Relaxed surfaces of BaNiO3 (P63/mmc)

Miller indices refer to the conventional cell with roughly a = 5.6 Å, c = 4.8 Å. A slab's termination, or an adsorbate's site, needn't be the most stable one. Unless it was free, the lattice is the bulk crystal's, which may come from another functional.

A (10-10) slab (6 Ba, 6 Ni and 18 O atoms), relaxed in r2SCAN+rVV10:
30
Lattice="4.7584 0 0 0 5.6159 0 0 0 28.7695" pbc="T T F"
Ba 3.569 0 8.089
O 3.569 2.808 8.076
O 1.19 1.541 8.793
O 1.19 4.075 8.793
Ni 0.007 2.808 9.481
Ni 2.373 2.808 9.481
O 3.569 1.555 10.212
O 3.569 4.061 10.212
O 1.19 2.808 10.944
Ba 1.19 0 11.173
Ba 3.569 2.808 12.741
O 3.569 0 12.946
O 1.19 1.246 13.673
O 1.19 4.37 13.673
Ni 0 0 14.385
Ni 2.379 0 14.385
O 3.569 1.246 15.096
O 3.569 4.37 15.096
O 1.19 0 15.823
Ba 1.19 2.808 16.028
Ba 3.569 0 17.597
O 3.569 2.808 17.826
O 1.19 1.555 18.558
O 1.19 4.061 18.558
Ni 2.386 2.808 19.288
Ni 4.752 2.808 19.288
O 3.569 1.541 19.977
O 3.569 4.075 19.977
Ba 1.19 0 20.681
O 1.19 2.808 20.693

A (10-10) slab (10 Ba, 10 Ni and 30 O atoms), relaxed in r2SCAN+rVV10 with the first 18 atoms held:
50
Lattice="4.7584 0 0 0 5.6159 0 0 0 38.4966" pbc="T T F"
O 3.569 1.244 15.103
O 3.569 4.372 15.103
O 1.19 0 15.821
Ba 1.19 2.808 16.006
Ba 3.569 0 17.627
O 3.569 2.808 17.812
O 1.19 1.564 18.53
O 1.19 4.052 18.53
Ni 0 2.808 19.248
Ni 2.379 2.808 19.248
O 3.569 1.564 19.966
O 3.569 4.052 19.966
O 1.19 2.808 20.685
Ba 1.19 0 20.869
Ba 3.569 2.808 22.491
O 3.569 0 22.676
O 1.19 1.244 23.394
O 1.19 4.372 23.394
Ba 3.569 0 8.09
O 3.569 2.808 8.077
O 1.19 1.541 8.793
O 1.19 4.075 8.793
Ni 0.007 2.808 9.482
Ni 2.373 2.808 9.482
O 3.569 1.556 10.213
O 3.569 4.06 10.213
O 1.19 2.808 10.945
Ba 1.19 0 11.175
Ba 3.569 2.808 12.74
O 3.569 0 12.947
O 1.19 1.245 13.671
O 1.19 4.371 13.671
Ni 0 0 14.386
Ni 2.379 0 14.386
Ni 0 0 24.11
Ni 2.379 0 24.11
O 3.569 1.245 24.826
O 3.569 4.371 24.826
O 1.19 0 25.549
Ba 1.19 2.808 25.757
Ba 3.569 0 27.322
O 3.569 2.808 27.552
O 1.19 1.556 28.284
O 1.19 4.06 28.284
Ni 2.386 2.808 29.014
Ni 4.752 2.808 29.014
O 3.569 1.541 29.704
O 3.569 4.075 29.704
Ba 1.19 0 30.406
O 1.19 2.808 30.419
